Relaxed surfaces of ZnRh3Al2 (P-3m1)

Miller indices refer to the conventional cell with roughly a = 4.2 Å, c = 5.2 Å. A slab's termination, or an adsorbate's site, needn't be the most stable one. Unless it was free, the lattice is the bulk crystal's, which may come from another functional.

A (01-12) slab (8 Al, 12 Rh and 4 Zn atoms), relaxed in r2SCAN:
24
Lattice="4.207 0 0 0 8.9308 0 0 0 20.7046" pbc="T T F"
Zn 0 8.928 7.083
Al 0 2.953 7.228
Rh 2.104 4.477 7.246
Al 0 5.964 7.194
Rh 2.104 1.492 7.262
Rh 2.104 7.417 7.274
Al 2.104 0.009 9.275
Rh 0 1.457 9.336
Zn 2.104 2.967 9.31
Rh 0 4.471 9.298
Al 2.104 5.944 9.307
Rh 0 7.455 9.302
Rh 2.104 1.463 11.402
Al 0 2.974 11.398
Rh 2.104 4.447 11.406
Zn 0 5.951 11.394
Rh 2.104 7.461 11.369
Al 0 8.909 11.429
Rh 0 1.501 13.43
Rh 0 7.427 13.443
Al 2.104 2.954 13.511
Rh 0 4.441 13.458
Al 2.104 5.965 13.476
Zn 2.104 8.92 13.622

A (01-12) slab with H added as an adsorbate (16 Al, 1 H, 24 Rh and 8 Zn atoms), relaxed in r2SCAN with the first 24 atoms held:
49
Lattice="8.414 0 0 0 8.9308 0 0 0 20.7046" pbc="T T F"
Zn 0 8.928 5.833
Zn 4.207 8.928 5.833
Al 0 5.964 5.944
Al 4.207 5.964 5.944
Rh 2.104 1.492 6.012
Rh 6.311 1.492 6.012
Al 0 2.953 5.978
Al 4.207 2.953 5.978
Rh 2.104 4.477 5.996
Rh 6.311 4.477 5.996
Rh 2.104 7.417 6.024
Rh 6.311 7.417 6.024
Al 2.104 0.009 8.025
Al 6.311 0.009 8.025
Rh 0 4.471 8.048
Rh 4.207 4.471 8.048
Rh 0 1.457 8.086
Rh 4.207 1.457 8.086
Zn 2.104 2.967 8.06
Zn 6.311 2.967 8.06
Al 2.104 5.944 8.057
Al 6.311 5.944 8.057
Rh 0 7.455 8.052
Rh 4.207 7.455 8.052
Al 0.001 2.97 10.137
Al 4.207 2.973 10.139
Rh 6.309 4.447 10.145
Zn 0.001 5.962 10.144
Zn 4.207 5.952 10.136
Rh 2.104 7.463 10.126
Rh 6.311 7.463 10.119
Rh 2.098 1.463 10.163
Rh 6.317 1.464 10.155
Rh 2.106 4.446 10.151
Al 4.208 8.912 10.18
Al 8.412 8.908 10.194
Rh 4.209 1.508 12.173
Rh 8.407 1.5 12.244
Rh 4.207 4.441 12.188
Rh 8.412 4.438 12.178
Al 6.309 5.95 12.224
Al 2.104 5.955 12.236
Rh 4.209 7.419 12.184
Al 2.104 2.96 12.276
Al 6.309 2.965 12.263
Rh 8.409 7.428 12.251
Zn 2.129 8.921 12.396
Zn 6.296 8.921 12.38
H 0.251 8.901 13.171

A (01-12) slab with H added as an adsorbate (16 Al, 1 H, 24 Rh and 8 Zn atoms), relaxed in r2SCAN with the first 24 atoms held:
49
Lattice="8.414 0 0 0 8.9308 0 0 0 20.7046" pbc="T T F"
Zn 0 8.928 5.833
Zn 4.207 8.928 5.833
Al 0 5.964 5.944
Al 4.207 5.964 5.944
Rh 2.104 1.492 6.012
Rh 6.311 1.492 6.012
Al 0 2.953 5.978
Al 4.207 2.953 5.978
Rh 2.104 4.477 5.996
Rh 6.311 4.477 5.996
Rh 2.104 7.417 6.024
Rh 6.311 7.417 6.024
Al 2.104 0.009 8.025
Al 6.311 0.009 8.025
Rh 0 4.471 8.048
Rh 4.207 4.471 8.048
Rh 0 1.457 8.086
Rh 4.207 1.457 8.086
Zn 2.104 2.967 8.06
Zn 6.311 2.967 8.06
Al 2.104 5.944 8.057
Al 6.311 5.944 8.057
Rh 0 7.455 8.052
Rh 4.207 7.455 8.052
Al 4.2 2.978 10.15
Zn 8.409 5.944 10.137
Zn 4.209 5.955 10.143
Rh 2.104 7.462 10.125
Rh 6.325 7.464 10.111
Rh 2.097 1.461 10.16
Rh 6.308 1.465 10.154
Al 0 2.977 10.151
Rh 6.307 4.446 10.154
Rh 2.097 4.453 10.166
Al 4.207 8.905 10.171
Al 8.411 8.916 10.18
Rh 4.188 1.486 12.164
Rh 8.4 1.506 12.176
Rh 8.394 4.433 12.204
Rh 4.187 4.45 12.204
Al 6.299 5.953 12.234
Rh 4.211 7.435 12.182
Rh 8.389 7.388 12.213
Al 2.1 2.957 12.284
Al 6.286 2.956 12.263
Al 2.079 5.979 12.266
Zn 2.073 8.917 12.396
Zn 6.316 8.924 12.378
H 0.872 7.31 13.562

A (01-12) slab with CO added as an adsorbate (16 Al, 1 C, 1 O, 24 Rh and 8 Zn atoms), relaxed in r2SCAN with the first 24 atoms held:
50
Lattice="8.414 0 0 0 8.9308 0 0 0 20.7046" pbc="T T F"
Zn 0 8.928 5.833
Zn 4.207 8.928 5.833
Al 0 5.964 5.944
Al 4.207 5.964 5.944
Rh 2.104 1.492 6.012
Rh 6.311 1.492 6.012
Al 0 2.953 5.978
Al 4.207 2.953 5.978
Rh 2.104 4.477 5.996
Rh 6.311 4.477 5.996
Rh 2.104 7.417 6.024
Rh 6.311 7.417 6.024
Al 2.104 0.009 8.025
Al 6.311 0.009 8.025
Rh 0 4.471 8.048
Rh 4.207 4.471 8.048
Rh 0 1.457 8.086
Rh 4.207 1.457 8.086
Zn 2.104 2.967 8.06
Zn 6.311 2.967 8.06
Al 2.104 5.944 8.057
Al 6.311 5.944 8.057
Rh 0 7.455 8.052
Rh 4.207 7.455 8.052
Al 0 2.972 10.147
Al 4.207 2.976 10.14
Zn 4.207 5.956 10.139
Rh 2.077 7.462 10.129
Rh 6.337 7.462 10.129
Rh 2.102 1.463 10.151
Rh 6.312 1.463 10.151
Rh 2.1 4.447 10.153
Rh 6.314 4.447 10.153
Zn 0 5.958 10.16
Al 0 8.916 10.183
Al 4.207 8.901 10.167
Rh 0 1.496 12.177
Rh 4.207 1.489 12.16
Rh 0 4.421 12.198
Rh 4.207 4.44 12.194
Al 2.123 5.949 12.228
Al 6.291 5.949 12.228
Rh 4.207 7.432 12.167
Al 2.113 2.951 12.269
Al 6.3 2.951 12.269
Rh 0 7.383 12.377
Zn 2.104 8.921 12.368
Zn 6.31 8.921 12.368
C -0.001 7.445 14.233
O 8.413 7.483 15.38

A (01-12) slab (16 Al, 24 Rh and 8 Zn atoms), relaxed in HSE06+D4 with the first 24 atoms held:
48
Lattice="8.414 0 0 0 8.9308 0 0 0 20.7046" pbc="T T F"
Zn 0 8.928 5.833
Zn 4.207 8.928 5.833
Al 0 5.964 5.944
Al 4.207 5.964 5.944
Rh 2.104 1.492 6.012
Rh 6.311 1.492 6.012
Al 0 2.953 5.978
Al 4.207 2.953 5.978
Rh 2.104 4.477 5.996
Rh 6.311 4.477 5.996
Rh 2.104 7.417 6.024
Rh 6.311 7.417 6.024
Al 2.104 0.009 8.025
Al 6.311 0.009 8.025
Rh 0 4.471 8.048
Rh 4.207 4.471 8.048
Rh 0 1.457 8.086
Rh 4.207 1.457 8.086
Zn 2.104 2.967 8.06
Zn 6.311 2.967 8.06
Al 2.104 5.944 8.057
Al 6.311 5.944 8.057
Rh 0 7.455 8.052
Rh 4.207 7.455 8.052
Rh 2.104 1.457 10.115
Rh 6.311 1.457 10.115
Al 0 2.975 10.099
Al 4.207 2.975 10.099
Rh 2.104 4.444 10.12
Rh 6.311 4.444 10.12
Zn 0 5.952 10.105
Zn 4.207 5.952 10.105
Rh 2.104 7.471 10.078
Rh 6.311 7.471 10.078
Al 0 8.907 10.145
Al 4.207 8.907 10.145
Rh 0 1.516 12.103
Rh 4.207 1.516 12.103
Rh 0 4.433 12.137
Rh 4.207 4.433 12.137
Al 2.104 5.967 12.134
Al 6.311 5.967 12.134
Rh 0 7.421 12.127
Rh 4.207 7.421 12.127
Al 2.104 2.952 12.174
Al 6.311 2.952 12.174
Zn 2.104 8.925 12.315
Zn 6.311 8.925 12.315

A (01-12) slab with H added as an adsorbate (16 Al, 1 H, 24 Rh and 8 Zn atoms), relaxed in HSE06+D4 with the first 24 atoms held:
49
Lattice="8.414 0 0 0 8.9308 0 0 0 20.7046" pbc="T T F"
Zn 0 8.928 5.833
Zn 4.207 8.928 5.833
Al 0 5.964 5.944
Al 4.207 5.964 5.944
Rh 2.104 1.492 6.012
Rh 6.311 1.492 6.012
Al 0 2.953 5.978
Al 4.207 2.953 5.978
Rh 2.104 4.477 5.996
Rh 6.311 4.477 5.996
Rh 2.104 7.417 6.024
Rh 6.311 7.417 6.024
Al 2.104 0.009 8.025
Al 6.311 0.009 8.025
Rh 0 4.471 8.048
Rh 4.207 4.471 8.048
Rh 0 1.457 8.086
Rh 4.207 1.457 8.086
Zn 2.104 2.967 8.06
Zn 6.311 2.967 8.06
Al 2.104 5.944 8.057
Al 6.311 5.944 8.057
Rh 0 7.455 8.052
Rh 4.207 7.455 8.052
Rh 2.096 1.458 10.125
Rh 6.318 1.456 10.119
Al 0 2.973 10.081
Al 4.207 2.972 10.089
Rh 2.108 4.445 10.112
Rh 6.306 4.445 10.106
Zn 0.001 5.962 10.099
Zn 4.207 5.955 10.096
Rh 2.103 7.472 10.085
Rh 6.311 7.472 10.079
Al 4.207 8.909 10.148
Al 8.412 8.907 10.154
Rh 4.21 1.522 12.101
Rh -0.001 4.429 12.105
Rh 4.209 4.432 12.121
Al 6.305 5.95 12.119
Al 2.112 5.953 12.13
Rh 4.211 7.413 12.126
Rh 8.412 1.533 12.172
Al 2.111 2.963 12.171
Al 6.307 2.966 12.16
Rh 8.412 7.405 12.187
Zn 2.127 8.922 12.325
Zn 6.3 8.922 12.321
H 0.144 8.918 12.995

A (01-12) slab with CO added as an adsorbate (16 Al, 1 C, 1 O, 24 Rh and 8 Zn atoms), relaxed in HSE06+D4 with the first 24 atoms held:
50
Lattice="8.414 0 0 0 8.9308 0 0 0 20.7046" pbc="T T F"
Zn 0 8.928 5.833
Zn 4.207 8.928 5.833
Al 0 5.964 5.944
Al 4.207 5.964 5.944
Rh 2.104 1.492 6.012
Rh 6.311 1.492 6.012
Al 0 2.953 5.978
Al 4.207 2.953 5.978
Rh 2.104 4.477 5.996
Rh 6.311 4.477 5.996
Rh 2.104 7.417 6.024
Rh 6.311 7.417 6.024
Al 2.104 0.009 8.025
Al 6.311 0.009 8.025
Rh 0 4.471 8.048
Rh 4.207 4.471 8.048
Rh 0 1.457 8.086
Rh 4.207 1.457 8.086
Zn 2.104 2.967 8.06
Zn 6.311 2.967 8.06
Al 2.104 5.944 8.057
Al 6.311 5.944 8.057
Rh 0 7.455 8.052
Rh 4.207 7.455 8.052
Rh 2.102 1.456 10.115
Rh 6.312 1.456 10.115
Al 0 2.972 10.1
Al 4.207 2.975 10.093
Rh 2.1 4.444 10.12
Rh 6.313 4.444 10.12
Zn 0 5.955 10.114
Zn 4.207 5.957 10.099
Rh 2.078 7.47 10.083
Rh 6.336 7.47 10.083
Al 0 8.917 10.142
Al 4.207 8.898 10.137
Rh 0 1.507 12.105
Rh 4.207 1.504 12.086
Rh 0 4.416 12.133
Rh 4.207 4.433 12.124
Al 2.118 5.958 12.134
Al 6.295 5.958 12.134
Rh 4.207 7.424 12.108
Al 2.111 2.946 12.173
Al 6.302 2.946 12.173
Rh 0 7.379 12.279
Zn 2.101 8.92 12.311
Zn 6.312 8.92 12.311
C -0.001 7.387 14.13
O 8.413 7.389 15.271
